Relaxed structures: I-42d ZnSnP2(100) on P4/nmm BaHfN2(001)

1 cell of ZnSnP2(100) on 4 of BaHfN2(001), with [010] along [110]; the film is strained by +3.5% and +3.3% in the plane and −3.7% along its normal. The learned potential PET-MAD placed the film on the substrate, for up to three pairs of terminations. DFT then relaxed up to 6 Å on each side of the interface, with the rest of the substrate held and the rest of the film rigid, and the same atoms of each slab alone.

The interface (24 Ba, 24 Hf, 48 N, 32 P, 16 Sn and 16 Zn atoms), relaxed in r2SCAN+rVV10:
160
Lattice="4.1228 4.1228 0 -8.2456 8.2456 0 0 0 60.48" pbc="T T F"
Ba 0.004 2.057 7.253
Ba -4.119 6.18 7.253
Ba 0.004 6.18 7.253
Ba -4.119 10.303 7.253
N -2.068 4.116 7.602
N 2.055 4.116 7.602
N -6.191 8.239 7.602
N -2.068 8.239 7.602
Hf -2.062 4.12 9.565
Hf 2.061 4.12 9.565
Hf -6.185 8.243 9.565
Hf -2.062 8.243 9.565
N 0 4.122 10.286
N 4.123 4.122 10.286
N -2.06 6.182 10.288
N 2.063 6.182 10.288
N -4.123 8.244 10.286
N 0 8.244 10.286
N -6.183 10.305 10.288
N -2.06 10.305 10.288
Hf 0.001 2.061 10.998
Hf -4.122 6.184 10.998
Hf 0.001 6.183 10.998
Hf -4.122 10.306 10.998
N 0 2.061 12.976
N -4.123 6.184 12.976
N 0 6.184 12.976
N -4.123 10.307 12.976
Ba -2.061 4.123 13.194
Ba 2.061 4.123 13.194
Ba -6.184 8.246 13.194
Ba -2.061 8.246 13.194
Ba 0 2.061 15.725
Ba -4.123 6.184 15.725
Ba 0 6.184 15.725
Ba -4.123 10.307 15.725
N -2.061 4.123 15.943
N 2.061 4.123 15.943
N -6.184 8.246 15.943
N -2.061 8.246 15.943
Hf -2.061 4.123 17.923
Hf 2.061 4.123 17.923
Hf -6.184 8.246 17.923
Hf -2.061 8.246 17.923
N 0 0 18.637
N -2.061 2.061 18.637
N 2.061 2.061 18.637
N -4.123 4.123 18.637
N 0 4.123 18.637
N -6.184 6.184 18.637
N -2.061 6.184 18.637
N -4.123 8.246 18.637
Hf 0 2.061 19.352
Hf -4.123 6.184 19.352
Hf 0 6.184 19.352
Hf -4.123 10.307 19.352
N 0 2.061 21.332
N -4.123 6.184 21.332
N 0 6.184 21.332
N -4.123 10.307 21.332
Ba -2.061 4.123 21.549
Ba 2.061 4.123 21.549
Ba -6.184 8.246 21.549
Ba -2.061 8.246 21.549
Ba 0 2.061 24.081
Ba -4.123 6.184 24.081
Ba 0 6.184 24.081
Ba -4.123 10.307 24.081
N -2.061 4.123 24.299
N 2.061 4.123 24.299
N -6.184 8.246 24.299
N -2.061 8.246 24.299
Hf -2.071 4.127 26.283
Hf 2.041 4.119 26.271
Hf -6.186 8.249 26.265
Hf -2.053 8.244 26.279
N 4.099 4.145 26.92
N -6.174 6.189 26.92
N -4.115 8.243 26.925
N 2.019 2.072 26.994
N -0.02 4.124 27.009
N -2.035 6.172 27.012
N 2.034 6.179 26.995
N 0.011 8.218 27.027
Hf -4.113 10.308 27.626
Hf -0.033 2.046 27.692
Hf -4.132 6.208 27.713
Hf -0.009 6.188 27.744
N -4.049 10.368 29.553
N -0.125 2.012 29.677
N -4.125 6.302 29.659
N 0.028 6.072 29.771
Ba 2.158 3.927 30.006
Ba -2.137 4.307 30.074
Ba -6.219 8.073 30.193
Ba -2.433 8.439 30.337
P 0.023 2.02 31.382
P -0.108 6.594 31.378
Sn 2.01 5.966 32.835
Sn -5.227 10.27 32.769
Zn -1.556 5.925 33.11
Zn -2.672 10.235 33.546
P -1.849 8.066 34.115
P -1.829 3.946 34.246
P -5.997 8.19 34.179
P 2.271 3.949 34.357
Zn 0.238 3.921 35.582
Sn -3.955 8.053 35.621
Zn -8.037 8.155 35.568
Sn -3.924 3.959 35.653
P 0.217 1.907 36.857
P -3.823 10.239 36.943
P 0.134 5.912 36.962
P -3.906 6.014 37.114
Sn -1.841 1.889 38.339
Zn -5.973 6.019 38.335
Zn -1.84 6.011 38.338
Sn -5.974 10.143 38.338
P -1.847 8.077 39.559
P -1.769 4.033 39.693
P -6.045 7.997 39.692
P 2.278 3.953 39.826
Sn -3.913 3.959 41.05
Zn 0.211 3.957 41.047
Zn -8.025 8.072 41.05
Sn -3.903 8.073 41.051
P 0.214 1.893 42.271
P 0.139 5.936 42.404
P -3.831 10.217 42.406
P -3.906 6.014 42.538
Sn -1.841 1.889 43.764
Zn -5.973 6.019 43.759
Zn -1.84 6.011 43.762
Sn -5.974 10.143 43.762
P -1.847 8.077 44.983
P -1.769 4.033 45.118
P -6.045 7.997 45.116
P 2.278 3.953 45.25
Sn -3.913 3.959 46.474
Zn 0.211 3.957 46.472
Zn -8.025 8.072 46.475
Sn -3.903 8.073 46.476
P 0.214 1.893 47.696
P 0.139 5.936 47.829
P -3.831 10.217 47.83
P -3.906 6.014 47.963
Zn -1.873 5.973 49.129
Sn -1.8 1.948 49.234
Zn -5.973 6.007 49.193
Sn -5.983 10.204 49.186
P -1.901 7.989 50.269
P -5.969 8.091 50.513
P -1.918 4.085 50.621
P 2.324 3.99 50.808
Zn 0.143 4.816 51.494
Zn -3.72 11.583 51.723
Sn -3.844 7.863 51.927
Sn -0.03 7.641 51.951
P -4.903 5.749 53.325
P -2.967 9.953 53.263

The strained slab of I-42d ZnSnP2(100) alone (32 P, 16 Sn and 16 Zn atoms), relaxed in r2SCAN+rVV10:
64
Lattice="4.1228 4.1228 0 -8.2456 8.2456 0 0 0 35.84" pbc="T T F"
P -0.017 2.798 6.997
P -0.081 5.029 7.062
Sn 1.99 5.902 8.424
Sn -6.072 10.311 8.415
Zn -1.697 5.768 8.61
Zn -3.255 10.141 8.815
P -2.401 7.959 9.478
P -6.623 8.063 9.693
P -2.361 3.901 9.817
P 1.865 3.953 10.077
Zn -0.289 3.916 11.124
Sn -4.476 7.923 11.055
Sn -0.379 8.038 11.113
Zn 3.896 3.907 11.225
P -0.283 1.862 12.378
P -0.406 5.894 12.485
P -4.33 10.08 12.464
P -4.424 5.948 12.623
Sn 1.754 1.831 13.847
Zn -2.358 5.944 13.847
Sn 1.764 5.945 13.848
Zn -2.368 10.075 13.844
P -2.365 8.011 15.068
P -2.287 3.967 15.203
P -6.563 7.931 15.201
P 1.76 3.886 15.335
Zn -0.307 3.891 16.556
Zn 3.826 3.883 16.559
Sn -4.421 8.007 16.56
Sn -0.308 8.015 16.559
P -0.303 1.826 17.78
P -0.378 5.869 17.913
P -4.349 10.151 17.915
P -4.424 5.948 18.047
Sn 1.754 1.831 19.271
Zn -2.358 5.944 19.271
Sn 1.764 5.945 19.273
Zn -2.368 10.075 19.269
P -2.365 8.011 20.492
P -2.287 3.967 20.627
P -6.563 7.931 20.626
P 1.76 3.886 20.76
Zn -0.307 3.891 21.981
Zn 3.826 3.883 21.984
Sn -4.421 8.007 21.985
Sn -0.308 8.015 21.984
P -0.303 1.826 23.205
P -0.378 5.869 23.338
P -4.349 10.151 23.34
P -4.424 5.948 23.472
Zn -2.39 5.907 24.638
Sn 1.745 1.892 24.695
Sn 1.805 6.005 24.743
Zn -2.368 10.064 24.702
P -2.418 7.923 25.779
P -6.487 8.025 26.022
P -2.435 4.018 26.13
P 1.806 3.923 26.317
Zn -0.374 4.75 27.004
Zn -4.238 11.517 27.233
Sn -4.362 7.796 27.436
Sn -0.548 7.574 27.46
P -5.421 5.683 28.834
P -3.485 9.887 28.773
